Relaxed structures from a DFT study of the gas-phase reaction SiCl(CH3)3 + cyclo[OSiH2OSiH2OSiH2OSiH2] → Si(CH3)3(OSiH2OSiH2OSiH2OSiH2Cl); second reactant: a molecular model of a siloxane ring of four Si, surface modeled: silica

They can include metastable forms and fragments. Learned potentials proposed many of the starting structures.

A free molecule (3 C, 1 Cl, 17 H, 4 O and 5 Si atoms, singlet), relaxed in ωB97X-D3(BJ):
30
pbc="F F F"
C 1.583 1.906 -0.655
H 1.088 1.56 -1.574
H 2.617 1.527 -0.659
H 1.627 3.007 -0.682
Si 0.673 1.343 0.867
C 1.543 1.953 2.401
H 2.579 1.58 2.441
H 1.025 1.62 3.314
H 1.579 3.055 2.416
C -1.099 1.927 0.853
H -1.149 3.027 0.878
H -1.625 1.577 -0.048
H -1.644 1.547 1.733
O 0.68 -0.323 0.887
Si -0.066 -1.386 1.872
H 0.79 -2.579 2.038
H -0.331 -0.745 3.186
O -1.511 -1.838 1.264
Si -2.527 -1.838 -0.002
H -2.637 -3.208 -0.554
H -3.841 -1.338 0.459
O -2.002 -0.824 -1.174
Si -1.269 -0.737 -2.622
H -1.617 0.56 -3.237
H -1.691 -1.883 -3.462
O 0.362 -0.759 -2.466
Si 1.527 -1.809 -2.037
H 2.518 -1.165 -1.161
H 2.155 -2.378 -3.248
Cl 0.664 -3.38 -1.026
